Relaxed structures: Ta4CuGa

Superlattices of Ta4CuGa and Ta4AuGa were built with (001) interfaces. Each has n planes of Cu and then n of Au, and n was varied. Each stands free: its atoms and lattice relaxed, so the two kinds of layer share one in-plane lattice. The two pure crystals are given unstrained, in the same structure.

Ta4CuGa (I422), relaxed in PBEsol (VASP):
{"group": "I422", "cell": {"a": 6.216, "c": 4.996}, "sites": [["Cu", "2a", 0, 0, 0], ["Ga", "2b", 0, 0, 0.5], ["Ta", "8j", 0.1556, 0.3444, 0.25]]}

Ta8CuAuGa2 (P422), 1 + 1 superlattice, relaxed in PBEsol (VASP):
{"group": "P422", "cell": {"a": 6.277, "c": 5.071}, "sites": [["Au", "1a", 0, 0, 0], ["Cu", "1d", 0.5, 0.5, 0.5], ["Ga", "1b", 0, 0, 0.5], ["Ga", "1c", 0.5, 0.5, 0], ["Ta", "8p", 0.1605, 0.3518, 0.2573]]}

Ta8CuAuGa2 (P4212), 2 + 2 superlattice, relaxed in PBEsol (VASP):
{"group": "P42_12", "cell": {"a": 6.281, "c": 10.132}, "sites": [["Au", "2c", 0, 0.5, 0.1281], ["Cu", "2c", 0, 0.5, 0.6225], ["Ga", "2c", 0, 0.5, 0.3804], ["Ga", "2c", 0, 0.5, 0.8702], ["Ta", "4e", 0.1526, 0.1526, 0], ["Ta", "4f", 0.1557, 0.1557, 0.5], ["Ta", "8g", 0.1494, 0.8408, 0.7442]]}

Ta4AuGa (I422), relaxed in PBEsol (VASP):
{"group": "I422", "cell": {"a": 6.343, "c": 5.141}, "sites": [["Au", "2a", 0, 0, 0], ["Ga", "2b", 0, 0, 0.5], ["Ta", "8j", 0.1525, 0.3475, 0.25]]}
